Relaxed point defects in Sn3P4O14 (P21/c)

Each is one defect in a periodic cell, named by the atoms that it adds and removes. Nearby atoms may have rearranged, and its site needn't be the most stable one. Unless it was free, the lattice is the bulk crystal's, which may come from another functional.

Sn in place of one P atom (O56P15Sn13, charge +2, atomic moments summing to 0.8 μB), loosely relaxed in r2SCAN:
84
Lattice="6.4463 0 7.8622 2.719 8.8671 -7.3189 -2.719 8.8671 7.3189" pbc="T T T"
P 2.79 7.398 -4.426
Sn 1.562 13.109 -3.536
O 2.527 8.29 -3.222
O 3.218 12.19 -2.713
Sn 3.491 9.918 -2.224
O 1.008 14.171 -1.925
P 6.594 8.823 -1.671
O 2.927 5.667 -1.316
O 5.153 9.063 -1.242
P 1.743 14.858 -0.753
P 1.505 6.014 -0.746
O 1.427 7.507 -0.589
O 7.393 8.13 -0.55
O 3.901 12.02 -0.02
O 1.229 5.236 0.498
Sn 9.003 8.808 0.497
O 1.613 14.056 0.521
O 1.281 0.83 1.077
O 7.641 10.269 1.065
O 1.265 9.728 1.244
Sn 2.29 3.676 1.635
Sn 2.64 12.505 1.59
O 6.172 12.165 1.723
P 5.511 4.686 1.82
O 3.589 9.235 1.982
O -0.683 3.143 2.119
O 4.069 4.719 2.208
O 8.436 7.766 2.182
O 4.315 13.798 2.27
Sn 5.442 8.185 2.376
P 2.146 9.164 2.384
O 1.72 7.604 2.524
O 1.615 16.511 2.51
P 0.197 7.169 2.823
O 6.345 5.291 2.986
O 0.238 5.681 3.141
O -0.119 14.798 3.225
O 1.997 1.113 3.45
O 1.852 9.854 3.691
O 6.508 9.519 3.766
O -0.3 8.011 3.964
O 4.423 7.653 4.251
O 4.028 16.899 4.375
O -0.075 12.407 4.729
O 6.245 3.153 4.845
O 6.42 11.779 4.823
P 6.23 10.285 5.024
O 3.463 4.889 5.334
O 2.247 13.184 5.338
O 4.506 1.431 5.433
Sn 0.719 9.302 5.429
P 4.128 8.388 5.524
O 4.71 9.892 5.461
P 0.839 13.029 5.81
Sn 1.626 4.435 5.915
O 6.89 5.555 5.985
O 2.726 8.435 6.005
Sn 4.229 13.891 6.072
O 0.544 6.116 6.172
O 7.025 9.846 6.276
Sn 4.864 5.411 6.604
O -1.519 7.409 6.714
O 5.023 7.637 6.66
O 0.661 12.278 7.1
O 5.138 12.347 7.351
O 5.428 3.705 7.539
Sn 6.383 8.8 7.922
O 3.105 14.279 7.856
O 3.443 5.621 8.059
O 4.865 10.096 8.438
P 4.79 11.618 8.615
P 4.952 2.86 8.727
O 3.264 12.006 8.987
O 0.877 9.044 9.08
P 3.061 4.832 9.336
O 5.876 7.444 9.366
P -0.553 9.127 9.512
O 5.604 12.063 9.842
Sn 2.649 8.165 9.987
O 3.912 5.268 10.521
O 3.581 9.766 11.076
Sn 5.02 13.234 11.391
P 3.333 10.518 12.352
O 4.134 9.989 13.547

Sn in place of one P atom (O56P15Sn13, charge -2, atomic moments summing to 0.8 μB), loosely relaxed in r2SCAN:
84
Lattice="6.4463 0 7.8622 2.719 8.8671 -7.3189 -2.719 8.8671 7.3189" pbc="T T T"
P 2.914 7.314 -4.336
Sn 1.358 4.455 -3.642
O 4.708 9.931 -3.499
O 2.636 8.024 -3.035
O 2.855 12.282 -2.628
P 6.851 8.583 -1.691
Sn 3.549 9.51 -1.739
O 5.449 8.627 -1.157
O 3.093 5.723 -1.138
P 1.545 6.019 -0.82
O 1.413 7.503 -0.545
O 3.342 12.234 -0.175
O 1.19 5.179 0.373
O 5.875 5.501 0.597
O 1.501 14.316 0.744
O 7.628 10.143 1.111
O 1.36 9.717 1.163
O 1.269 1.105 1.434
O -0.594 7.704 1.637
Sn 2.223 3.814 1.727
O 3.697 9.051 1.736
O 6.006 11.998 1.678
Sn 2.261 12.699 1.657
P 5.562 13.558 1.84
P 5.579 4.777 1.884
P 2.285 9.111 2.249
O 4.143 4.797 2.305
O 4.148 13.598 2.327
O 1.775 7.562 2.414
O 8.476 7.754 2.378
P 2.181 0.428 2.469
Sn 5.597 8.209 2.513
O 1.707 16.61 2.569
P 0.264 7.208 2.815
O 0.185 5.7 2.94
O 6.458 5.348 3.019
O 0.15 14.665 3.184
Sn -1.324 4.386 3.63
O 2.098 9.799 3.556
O 6.523 9.646 3.851
O -0.049 7.904 4.119
O 4.355 7.863 4.302
O 4.253 16.747 4.288
O 6.227 3.128 4.742
O 6.277 11.943 4.804
O -0.007 12.461 4.883
P 6.159 10.454 5.066
O 4.638 1.254 5.423
Sn 0.769 9.544 5.443
O 4.622 10.123 5.42
O 2.511 3.565 5.514
O 2.331 13.132 5.508
P 4.109 8.58 5.605
O 7.208 14.494 5.57
P 1.071 3.953 5.82
O 0.984 5.506 5.811
O 7.206 5.638 5.781
Sn 4.162 4.879 6.048
P 0.913 13.064 5.967
O 2.691 8.605 6.083
Sn 4.363 13.965 6.135
O 6.944 10.055 6.323
Sn -0.759 6.333 6.41
O 5.062 16.787 6.637
O 5.018 7.982 6.708
O -0.441 8.225 6.78
O 0.697 12.323 7.267
O 5.195 3.567 7.437
Sn -2.577 8.824 7.366
O 5.291 12.519 7.528
O 3.057 5.368 7.828
Sn 6.388 8.857 7.894
O 4.918 10.22 8.481
P 4.823 2.765 8.66
P 4.864 11.718 8.727
O 3.324 12.094 9.022
O 0.899 9.326 9.327
O 5.614 3.177 9.912
Sn 2.699 8.245 9.854
O 5.624 12.079 10.009
O 3.787 5.273 10.216
O 3.749 9.681 11.114
P 3.437 10.492 12.353
O 4.282 10.153 13.567

Sn in place of one O atom (O55P16Sn13, charge +2), loosely relaxed in r2SCAN:
84
Lattice="6.4463 0 7.8622 2.719 8.8671 -7.3189 -2.719 8.8671 7.3189" pbc="T T T"
O 2.211 7.656 -5.69
P 3.018 7.261 -4.444
O 2.648 8.018 -3.205
O 2.763 12.581 -2.547
Sn 3.544 9.547 -1.925
P 6.885 8.607 -1.662
O 3.083 5.643 -1.234
O 5.45 8.651 -1.249
P 1.582 6.025 -0.821
P 1.397 14.681 -0.846
O 1.484 7.529 -0.68
O 3.364 12.495 -0.165
Sn 0.059 17.656 0.026
O 1.234 5.297 0.438
O 0.981 13.97 0.428
O 5.649 5.366 0.711
O 1.461 0.836 1.146
O 1.402 9.733 1.104
O 7.716 10.177 1.135
O 6.103 12.11 1.564
Sn 2.153 3.778 1.747
Sn 2.24 12.657 1.678
O 3.715 9.038 1.765
P 5.48 4.609 2.002
O 4.184 13.77 2.022
P 2.288 9.101 2.203
O 1.739 7.591 2.43
Sn 5.669 8.198 2.351
O 4.077 4.525 2.516
O 1.834 16.486 2.52
P 0.193 7.28 2.767
O 6.394 5.245 3.094
O 0.032 5.805 3.05
O 0.213 14.616 3.09
O 2.079 9.871 3.495
O 1.977 1.061 3.6
Sn -1.27 13.286 3.595
O 6.582 9.635 3.748
O -0.159 8.123 3.975
O 4.546 7.686 4.174
Sn 7.718 13.285 4.174
O 4.435 16.758 4.354
O 6.219 11.922 4.723
O 0.008 12.345 4.828
O 6.325 3.122 4.903
P 6.181 10.423 4.96
Sn 0.789 9.634 5.146
O 4.647 9.987 5.294
P 4.279 8.432 5.444
O 4.695 1.281 5.471
O 2.302 12.961 5.539
O 1.704 5.442 5.675
O 7.006 14.398 5.75
O 7.179 5.526 5.817
O -2.111 10.013 5.77
Sn 4.846 4.836 5.931
O 2.808 8.368 5.866
P 0.487 4.572 5.978
P 0.871 12.969 5.971
O 6.953 10.064 6.24
Sn 4.122 13.951 6.231
O 5.112 7.866 6.612
O -1.27 7.341 6.694
O 5.04 16.856 6.765
Sn 1.8 6.986 7.242
O 0.584 12.264 7.267
O 5.097 12.424 7.435
O 5.458 3.582 7.507
O 3.376 5.537 7.827
Sn 6.439 8.861 7.808
O 4.92 10.139 8.452
P 4.939 2.802 8.69
P 4.813 11.641 8.682
P 2.935 4.775 9.091
O 3.298 11.959 9.118
O 1.032 9.214 9.286
O 5.862 7.679 9.369
P -0.423 9.174 9.656
O 5.662 12.053 9.907
O 5.63 3.195 9.992
Sn 2.897 8.301 9.978
O 3.706 5.335 10.287
O 3.861 9.756 11.16
P 3.503 10.473 12.433

Sn in place of one O atom (O55P16Sn13, charge +4), relaxed in r2SCAN:
84
Lattice="6.4463 0 7.8622 2.719 8.8671 -7.3189 -2.719 8.8671 7.3189" pbc="T T T"
O 2.332 7.696 -5.716
P 3.026 7.221 -4.423
O 4.621 9.847 -3.71
O 2.621 7.997 -3.213
O 2.708 12.477 -2.552
O 0.867 5.515 -1.996
Sn 3.276 9.644 -1.9
P 6.624 8.858 -1.69
O 3.185 5.537 -1.064
O 5.287 8.992 -1.084
P 1.553 14.919 -0.905
P 1.643 5.956 -0.754
O 1.557 7.479 -0.596
O 3.572 12.398 -0.221
Sn 0.08 8.834 -0.067
O 1.248 14.121 0.325
O 1.273 5.256 0.524
Sn 8.958 8.755 0.454
O 5.73 5.362 0.675
O 1.407 9.733 1.134
O 7.607 10.129 1.177
O -0.588 7.724 1.611
Sn 2.335 12.664 1.563
O 6.033 12.068 1.692
O 3.733 9.117 1.835
P 5.525 4.678 2
Sn 2.043 4.153 2.249
P 2.303 9.135 2.232
O 4.135 13.662 2.251
O 1.78 7.597 2.433
O 4.104 4.7 2.497
Sn 5.612 8.198 2.522
O 1.904 16.347 2.65
P 0.271 7.248 2.815
O 0.168 5.751 3.023
O 6.461 5.281 3.069
O 0.165 14.586 3.062
O 2.045 9.863 3.549
Sn -1.307 13.265 3.683
O 6.505 9.713 3.804
O -0.069 8.024 4.071
Sn 7.691 13.276 4.178
O 3.783 17.072 4.156
O 4.419 7.807 4.317
O 6.34 3.062 4.747
O 6.193 11.994 4.824
O -0.003 12.284 4.928
P 6.127 10.49 5.027
O 2.31 4.409 5.191
Sn 1 9.373 5.209
O 4.588 1.395 5.336
O 4.615 10.097 5.418
P 4.173 8.555 5.591
O 2.341 12.785 5.65
O 7.194 14.537 5.708
P 0.939 4.287 5.799
O 0.372 5.796 6.029
O 2.719 8.561 6.032
P 0.904 12.878 6.025
Sn 4.329 5.006 6.073
Sn 4.199 13.816 6.226
O 6.952 10.087 6.274
O 4.897 16.876 6.421
O -1.329 7.568 6.659
O 5.003 7.979 6.77
O 5.261 3.517 7.446
O 0.604 12.122 7.359
O 5.162 12.34 7.513
Sn -0.336 10.289 7.636
O 3.139 5.458 7.825
O 4.878 10.083 8.566
P 4.835 2.797 8.689
P 4.803 11.627 8.78
P 2.847 4.76 9.131
O 3.275 11.982 9.144
O 0.862 9.188 9.165
Sn 3.511 8.361 9.433
O 5.617 3.188 9.96
O 5.639 12.005 10.003
O 3.746 5.383 10.242
P 0.031 8.754 10.366
O 3.78 9.55 11.177
P 3.446 10.461 12.322
O 4.177 10.037 13.613

Sn in place of one O atom (O55P16Sn13, charge -2), loosely relaxed in r2SCAN:
84
Lattice="6.4463 0 7.8622 2.719 8.8671 -7.3189 -2.719 8.8671 7.3189" pbc="T T T"
P 2.802 7.238 -4.561
O 4.761 9.745 -3.645
Sn 1.439 13.26 -3.569
O 2.346 8.074 -3.408
O 3.114 11.62 -2.51
Sn 3.455 9.399 -1.916
P 6.858 8.547 -1.759
P 3.889 12.444 -1.454
O 5.464 8.551 -1.251
O 3.08 5.71 -1.217
P 1.549 6.02 -0.847
P 1.618 15.091 -0.799
O 1.431 7.519 -0.645
O 3.328 12.099 -0.062
O 1.231 5.241 0.398
Sn 9.089 8.894 0.556
O 1.791 14.484 0.599
O 1.349 9.921 1.108
O 7.525 10.127 1.104
O 1.238 0.909 1.306
O -0.335 7.552 1.509
Sn 2.202 3.792 1.695
O 6.025 12.037 1.694
Sn 2.283 12.759 1.662
P 5.558 13.594 1.815
P 5.554 4.738 1.872
O 8.507 7.556 1.997
O 3.722 9.664 1.959
O 4.109 4.748 2.28
P 2.263 9.503 2.281
O 4.141 13.594 2.32
O 1.995 7.923 2.391
O 1.629 16.442 2.486
Sn 5.365 8.347 2.559
P 0.544 7.338 2.747
O 6.398 5.303 3.035
O 0.028 14.608 3.037
O 0.831 5.902 3.123
O 1.865 10.128 3.592
O 6.376 9.742 3.813
O -0.026 8.107 3.916
Sn 7.748 4.413 4.227
O 4.363 16.677 4.253
O 4.168 7.99 4.361
O 6.208 3.082 4.754
O 6.128 12.012 4.842
O -0.052 12.414 4.872
P 6.074 10.529 5.064
O 4.634 1.214 5.342
Sn 0.729 9.596 5.384
O 2.305 13.079 5.44
Sn 1.239 6.086 5.505
O 4.572 10.199 5.495
P 4.048 8.686 5.694
O 2.661 3.141 5.825
O 7.17 5.593 5.795
P 0.908 13.042 5.922
Sn 4.153 4.672 5.983
O 2.66 8.854 6.231
Sn 4.527 13.942 6.171
O 6.935 10.074 6.256
O 6.819 14.565 6.363
O 5.088 16.827 6.617
O -1.233 7.772 6.729
O 4.987 8.023 6.722
O 0.677 12.316 7.232
O 5.225 3.527 7.434
O 5.324 12.467 7.599
O 2.971 5.328 7.743
Sn 6.444 8.884 7.844
O 3.161 14.322 7.915
O 4.921 10.16 8.508
P 4.822 2.774 8.68
P 4.847 11.659 8.768
O 3.302 12.041 9.03
O 0.859 9.031 9.122
P -0.549 9.091 9.652
Sn 2.789 8.194 9.814
O 5.664 3.121 9.88
O 3.766 5.383 10.14
O 5.578 11.995 10.068
O 3.842 9.632 11.153
P 3.436 10.449 12.35
O 4.211 10.142 13.631

Sn in place of one O atom (O55P16Sn13, charge +3, atomic moments summing to 0.8 μB), relaxed in r2SCAN:
84
Lattice="6.4463 0 7.8622 2.719 8.8671 -7.3189 -2.719 8.8671 7.3189" pbc="T T T"
O 2.282 7.564 -5.633
P 3.02 7.146 -4.364
O 4.65 9.77 -3.664
O 2.648 7.927 -3.141
O 2.723 12.436 -2.58
O 0.842 5.516 -2.008
Sn 3.313 9.591 -1.866
P 6.669 8.839 -1.611
O 3.177 5.611 -1.126
O 5.322 8.986 -1.017
P 1.613 14.912 -0.913
P 1.639 5.977 -0.789
O 1.523 7.494 -0.613
O 3.565 12.345 -0.226
Sn 0.051 8.842 -0.076
O 1.296 14.094 0.31
O 1.295 5.263 0.492
Sn 9.04 8.823 0.582
O 5.736 5.386 0.663
O 1.378 9.733 1.13
O 7.419 10.153 1.164
Sn 2.342 12.672 1.565
O 5.943 12.14 1.708
O 3.708 9.134 1.82
P 5.541 4.697 1.987
Sn 2.094 4.135 2.158
P 2.28 9.139 2.227
O 4.092 13.786 2.227
O 1.769 7.592 2.412
O 4.122 4.726 2.495
Sn 5.62 8.232 2.49
O 1.905 16.273 2.71
P 0.259 7.234 2.783
O 6.487 5.286 3.049
O 0.163 5.736 2.987
O 0.207 14.506 3.147
O 2.013 9.85 3.547
Sn -1.318 13.235 3.69
O 6.513 9.71 3.819
O -0.096 8.005 4.035
Sn 7.704 13.278 4.164
O 4.398 7.837 4.286
O 3.789 16.993 4.255
O 6.3 3.072 4.711
O 6.19 12.003 4.812
O 0.016 12.303 4.933
P 6.122 10.502 5.029
O 2.341 4.309 5.207
Sn 0.928 9.374 5.213
O 4.607 1.37 5.346
O 4.604 10.117 5.403
O 2.369 12.924 5.549
P 4.15 8.573 5.566
O 7.236 14.517 5.709
P 0.954 4.221 5.786
O 0.425 5.736 6.004
O 2.701 8.584 6.014
P 0.943 12.953 5.984
Sn 4.308 5.016 6.07
Sn 4.237 13.869 6.226
O 6.938 10.11 6.282
O 4.954 16.894 6.508
O -1.225 7.541 6.652
O 4.991 7.993 6.735
O 0.707 12.241 7.331
O 5.165 3.525 7.439
O 5.166 12.358 7.509
Sn -0.281 10.335 7.744
O 3.142 5.528 7.838
O 4.858 10.091 8.535
P 4.723 2.802 8.681
P 4.799 11.631 8.765
P 2.815 4.839 9.142
O 3.272 11.998 9.121
O 0.907 9.058 9.247
O 5.851 7.704 9.438
Sn 3.457 8.358 9.422
O 5.55 3.19 9.931
O 5.633 11.988 9.994
O 3.714 5.421 10.273
P 0.055 8.656 10.439
O 3.745 9.578 11.117
P 3.461 10.459 12.307
O 4.25 10.047 13.538

Sn in place of one O atom (O55P16Sn13, charge -1, atomic moments summing to 0.7 μB), loosely relaxed in r2SCAN:
84
Lattice="6.4463 0 7.8622 2.719 8.8671 -7.3189 -2.719 8.8671 7.3189" pbc="T T T"
P 2.81 7.231 -4.582
O 4.775 9.708 -3.625
Sn 1.317 13.201 -3.52
O 2.356 8.049 -3.412
O 3.243 11.556 -2.459
Sn 3.47 9.31 -1.914
P 6.884 8.552 -1.75
P 4.036 12.321 -1.409
O 3.058 5.748 -1.227
O 5.487 8.54 -1.242
P 1.523 6.04 -0.847
P 1.611 15.168 -0.784
O 1.381 7.54 -0.659
O 3.435 12.163 -0.02
O 1.222 5.278 0.411
O 5.765 5.432 0.615
Sn 9.096 8.942 0.56
O 1.878 14.517 0.568
O 1.373 9.915 1.043
O 7.522 10.155 1.1
O 1.241 0.919 1.329
O -0.35 7.628 1.584
Sn 2.173 3.783 1.684
O 6.016 12.059 1.696
Sn 2.299 12.804 1.689
P 5.497 4.717 1.908
O 3.747 9.658 1.909
P 5.563 13.613 1.851
O 8.518 7.58 1.982
P 2.287 9.512 2.216
O 4.064 4.706 2.353
O 2.017 7.929 2.373
O 4.148 13.623 2.367
Sn 5.434 8.348 2.473
O 1.636 16.432 2.47
P 0.576 7.373 2.77
O 6.375 5.313 3.03
O 0.024 14.598 2.993
O 0.839 5.917 3.126
O 1.879 10.172 3.509
O 6.346 9.759 3.782
O 0.094 8.089 4.021
Sn 7.735 4.427 4.213
O 4.327 7.845 4.303
O 4.386 16.681 4.262
O 6.191 3.107 4.768
O 5.972 11.995 4.839
O -0.043 12.447 4.855
P 5.975 10.503 5.039
O 4.647 1.218 5.345
Sn 0.803 9.699 5.326
Sn 1.144 5.944 5.387
O 4.473 10.091 5.439
O 2.296 13.126 5.434
P 4.048 8.541 5.611
O 7.152 5.588 5.798
O 2.807 3.109 5.897
P 0.892 13.087 5.919
O 2.592 8.56 6.004
Sn 4.229 4.743 6.063
O 6.842 10.08 6.238
Sn 4.37 13.965 6.198
O 6.866 14.611 6.34
O 5.113 16.849 6.635
O -1.199 7.836 6.733
O 4.932 7.982 6.746
O 0.675 12.361 7.227
O 5.264 3.581 7.495
O 5.247 12.486 7.587
O 2.988 5.376 7.792
Sn 6.398 8.893 7.837
O 4.891 10.167 8.501
P 4.819 2.794 8.711
P 4.812 11.668 8.767
O 0.869 9.029 9.123
O 3.269 12.03 9.059
P -0.538 9.083 9.657
Sn 2.807 8.212 9.828
O 5.63 3.106 9.94
O 5.565 12.005 10.056
O 3.787 5.368 10.192
O 3.872 9.652 11.173
P 3.445 10.471 12.361
O 4.226 10.182 13.646

P in place of one Sn atom (O56P17Sn11, charge +1), loosely relaxed in r2SCAN:
84
Lattice="6.4463 0 7.8622 2.719 8.8671 -7.3189 -2.719 8.8671 7.3189" pbc="T T T"
O 2.225 7.805 -5.562
P 3.155 7.251 -4.501
O 3.13 8.084 -3.151
P 4.008 9.343 -2.506
O 2.714 12.435 -2.469
O 0.832 5.683 -2.122
P 6.86 8.592 -1.902
O 5.296 8.618 -1.707
O 0.557 10.126 -1.489
O 3.149 5.695 -1.185
P 1.613 6.066 -0.852
P 1.501 14.883 -0.82
O 1.52 7.561 -0.624
O 3.411 12.321 -0.072
Sn 0.041 8.872 0.025
O 1.233 5.267 0.366
O 1.178 14.117 0.433
Sn 9.032 8.868 0.536
O 5.801 5.423 0.597
O 1.412 0.844 1.074
O 1.39 9.738 1.238
O 7.602 10.176 1.203
O -0.555 7.674 1.595
Sn 2.219 3.872 1.713
Sn 2.218 12.597 1.684
O 5.989 12.038 1.773
P 5.551 4.728 1.909
O 3.71 9.096 1.885
P 5.49 13.577 1.96
P 2.281 9.116 2.334
O 1.93 16.42 2.315
O 4.123 4.753 2.366
O 4.065 13.541 2.42
O 1.774 7.577 2.495
Sn 5.556 8.196 2.609
P 0.237 7.24 2.845
O 6.465 5.333 3.007
O 0.124 5.74 3.051
O 0.206 14.683 3.14
O 2.107 0.921 3.457
O 2.053 9.834 3.641
O 6.596 9.616 3.92
O -0.12 8.019 4.079
Sn 7.787 4.428 4.219
Sn 7.784 13.289 4.212
O 4.353 7.862 4.357
O 6.256 3.123 4.816
O 6.289 11.958 4.808
O -0.016 12.416 4.86
P 6.219 10.468 5.104
O 4.585 1.26 5.273
Sn 0.848 9.497 5.382
O 4.673 10.136 5.44
O 2.3 4.283 5.478
O 2.32 12.994 5.488
P 4.156 8.614 5.652
O 7.174 14.456 5.791
P 0.877 4.19 5.945
P 0.898 13.014 5.959
O 2.735 8.656 6.132
Sn 4.234 13.845 6.129
Sn 4.187 5.113 6.204
O 0.325 5.722 6.156
O -1.41 7.52 6.712
O 5.063 8.007 6.748
O 4.778 16.931 6.703
O 0.662 12.301 7.267
O 5.132 3.572 7.468
O 5.196 12.429 7.486
O 2.996 5.452 7.983
O 4.929 10.167 8.543
P 4.796 2.824 8.725
P 4.836 11.676 8.735
O 1.083 9.169 9.02
O 3.303 12.042 9.081
P -0.341 9.087 9.38
Sn 3.099 8.249 9.717
O 5.615 3.229 9.954
O 5.636 12.108 9.977
O 3.677 5.324 10.373
O 3.864 9.708 11.134
O 1.774 7.828 11.508
P 3.439 10.494 12.337
O 4.143 10.061 13.626

P in place of one Sn atom (O56P17Sn11, charge -1), loosely relaxed in r2SCAN:
84
Lattice="6.4463 0 7.8622 2.719 8.8671 -7.3189 -2.719 8.8671 7.3189" pbc="T T T"
O 1.881 7.897 -4.928
P 3.027 7.24 -4.278
O 4.404 9.873 -3.863
O 3.318 7.848 -2.849
O 2.909 12.285 -2.613
P 3.674 9.413 -2.464
O 0.849 5.64 -2.1
O 1.197 14.56 -2.047
P 6.522 8.773 -1.9
O 5.016 9.126 -1.604
O 3.167 5.698 -1.145
P 1.628 6.04 -0.832
O 6.997 8.033 -0.704
O 1.505 7.532 -0.619
O 3.364 12.033 -0.142
Sn 0.012 8.868 -0.004
O 1.256 5.221 0.374
O 1.682 14.291 0.39
O 5.813 5.459 0.645
O 1.255 0.993 1.01
O 1.332 9.755 1.22
O 7.498 10.126 1.187
Sn 2.311 12.664 1.629
Sn 2.252 3.794 1.677
O 6.004 12.054 1.791
P 5.574 4.724 1.942
O 3.672 9.185 1.85
P 5.589 13.6 1.957
O -0.796 12.039 2.17
P 2.248 9.16 2.32
O 4.137 13.64 2.343
O 1.678 16.54 2.284
O 4.146 4.714 2.393
O 1.771 7.595 2.426
Sn 5.57 8.311 2.58
P 0.234 7.23 2.731
O 6.49 5.303 3.043
O 0.2 5.726 2.988
O 0.262 14.604 3.174
O 1.994 9.825 3.636
Sn -1.262 4.412 3.689
Sn -1.338 13.255 3.703
O -0.212 8.057 3.895
O 6.497 9.785 3.877
O 3.974 16.888 4.131
O 4.309 7.984 4.322
O 6.27 3.078 4.797
O 6.336 12.057 4.923
O 0.06 12.423 4.889
P 6.181 10.551 5.128
O 4.481 1.35 5.285
Sn 0.666 9.373 5.431
O 4.642 10.231 5.488
O 2.398 13.116 5.503
O 2.538 3.643 5.584
P 4.114 8.683 5.643
P 1.078 3.831 5.895
O 0.856 5.412 6.04
P 0.975 13.042 5.968
Sn 4.238 4.915 6.178
O 2.711 8.71 6.162
Sn 4.308 13.986 6.226
O 6.995 10.116 6.349
P -0.56 6.078 6.427
O -0.282 7.539 6.576
O 5.058 8.035 6.682
O 0.774 12.308 7.271
O 5.192 3.525 7.504
O 5.282 12.533 7.577
Sn 6.197 17.387 7.793
O 3.16 5.435 7.972
O 4.946 10.199 8.483
P 4.801 2.741 8.739
P 4.873 11.687 8.751
O 3.334 12.05 9.065
O 0.837 9.357 9.152
O 5.894 7.563 9.315
P -0.631 9.22 9.385
Sn 2.629 8.25 9.724
O 5.619 3.167 9.973
O 3.742 5.31 10.416
O 3.551 9.731 10.937
P 3.344 10.435 12.259
O 4.104 9.849 13.413

P in place of one O atom (O55P17Sn12, charge +1), loosely relaxed in r2SCAN:
84
Lattice="6.4463 0 7.8622 2.719 8.8671 -7.3189 -2.719 8.8671 7.3189" pbc="T T T"
O 2.15 7.716 -5.764
P 2.952 7.287 -4.526
O 2.609 8.06 -3.287
O 2.972 12.464 -2.604
O 1.252 14.568 -2.003
Sn 3.681 9.42 -1.946
O 0.602 10.154 -1.568
O 5.54 8.421 -1.375
P 3.85 12.653 -1.345
O 3.061 5.707 -1.223
P 1.527 6.059 -0.866
O 1.455 7.557 -0.654
P 1.858 15.036 -0.659
O 3.302 3.449 -0.071
O 3.241 12.039 -0.097
Sn 0.002 0.077 0.022
Sn 0.018 8.918 -0.032
O 1.166 5.274 0.359
O 1.398 14.216 0.518
O 5.559 5.4 0.677
O 1.431 9.753 1.13
O 7.626 10.304 1.073
O 1.355 0.946 1.242
O -0.544 7.77 1.586
O 5.914 12.114 1.573
Sn 2.081 3.777 1.671
O 3.752 9.09 1.745
Sn 2.048 12.513 1.695
P 5.424 4.647 1.975
P 5.276 13.529 1.981
P 2.333 9.128 2.222
O 1.811 7.599 2.404
O 1.769 16.477 2.442
O 4.029 4.534 2.521
Sn 5.627 8.294 2.547
O 3.942 13.294 2.598
P 0.278 7.297 2.788
O 6.343 5.293 3.043
O 0.142 5.784 2.953
O 0.109 14.65 3.006
O 2.114 9.87 3.516
O 2.148 0.97 3.602
Sn -1.298 4.504 3.665
O 6.588 9.845 3.793
O -0.012 8.013 4.076
Sn 7.798 4.49 4.179
O 4.377 7.997 4.282
O 6.164 3.163 4.837
O -0.034 12.435 4.824
O 6.383 12.11 4.87
P 6.258 10.59 5.056
Sn 0.898 9.603 5.292
O 4.67 1.221 5.363
O 4.725 10.263 5.405
O 2.279 13.043 5.522
P 4.256 17.385 5.528
Sn 4.373 4.588 5.618
P 4.19 8.73 5.587
O 2.551 3.29 5.702
O 7.168 5.644 5.744
P 0.842 13.039 5.951
O 2.778 8.841 6.075
Sn 4.098 13.987 6.248
P 1.457 5.906 6.497
O 5.075 8.069 6.662
O 5.156 16.857 6.665
O -1.153 7.66 6.815
O 5.136 3.763 7.434
O 5.142 12.566 7.53
O 2.348 5.527 7.961
O 4.952 10.231 8.451
P 4.765 2.93 8.632
P 4.799 11.714 8.72
O 0.98 9.077 9.067
O 3.257 12.001 9.078
P -0.422 9.14 9.594
Sn 2.949 8.336 9.747
O 5.523 3.33 9.902
O 5.582 12.098 9.987
O 3.599 5.342 10.193
O 3.918 9.776 11.144
O 1.86 7.828 11.546
P 3.47 10.497 12.376
O 4.265 10.17 13.64

P in place of one O atom (O55P17Sn12, charge +3), loosely relaxed in r2SCAN:
84
Lattice="6.4463 0 7.8622 2.719 8.8671 -7.3189 -2.719 8.8671 7.3189" pbc="T T T"
P 2.946 7.154 -4.541
O 2.588 7.942 -3.311
O 2.714 12.495 -2.526
Sn 3.444 9.524 -2.09
O 0.787 14.577 -2.118
O 0.952 5.462 -1.975
P 6.86 8.616 -1.874
O 5.383 8.679 -1.666
O 3.25 5.544 -0.982
P 1.61 14.97 -0.874
P 1.658 5.886 -0.684
O 1.495 7.393 -0.501
O 3.64 12.416 -0.213
O 1.307 14.136 0.338
O 1.347 5.083 0.538
Sn 8.982 8.824 0.607
O 5.704 5.305 0.741
O 1.377 9.7 1.138
O 7.536 10.18 1.256
Sn 2.364 12.667 1.546
O -0.602 7.677 1.651
O 5.994 12.127 1.759
P 1.625 0.428 1.892
O 3.696 9.196 1.913
P 5.571 4.601 2.068
O 8.505 7.448 2.099
O -0.713 11.969 2.201
O 4.106 13.747 2.239
P 2.254 9.162 2.268
O 1.72 16.603 2.319
Sn 2.021 4.117 2.513
O 1.776 7.61 2.495
O 4.16 4.541 2.58
Sn 5.531 8.185 2.585
P 0.261 7.237 2.835
O 1.541 1.257 3.142
O 6.506 5.248 3.117
O 0.171 5.741 3.068
O 0.291 14.531 3.071
O 1.935 9.898 3.575
Sn -1.25 13.224 3.702
O 6.446 9.701 3.829
O -0.094 7.986 4.116
Sn 7.672 13.294 4.225
O 4.257 7.856 4.354
O 6.422 3.045 4.857
O 6.225 11.972 4.891
O 0.155 12.323 4.945
P 6.123 10.464 5.08
O 2.324 4.42 5.156
Sn 0.891 9.369 5.233
O 4.681 1.274 5.26
O 4.593 10.125 5.473
O 2.524 13.06 5.502
P 4.089 8.603 5.644
P 0.962 4.299 5.806
P 1.117 13.005 5.928
O 0.421 5.81 6.039
Sn 4.372 5.025 6.121
O 2.634 8.684 6.104
O 6.956 10 6.289
Sn 4.371 13.994 6.395
O -1.256 7.599 6.698
O 4.854 16.916 6.697
O 4.937 7.963 6.763
P -0.12 10.814 7.215
O 1.027 11.987 7.214
O 5.21 3.539 7.487
O 5.26 12.432 7.609
Sn 6.437 8.798 7.849
O 3.166 5.495 7.856
O 0.31 9.772 8.462
O 4.973 10.116 8.536
P 4.789 2.829 8.741
P 4.906 11.612 8.815
P 2.827 4.816 9.159
O 3.373 11.94 9.2
Sn 3.116 8.213 9.867
O 5.589 3.248 9.995
O 3.699 5.429 10.307
O 3.999 9.624 11.176
O 1.827 7.852 11.52
P 3.526 10.423 12.37
O 4.207 9.947 13.653
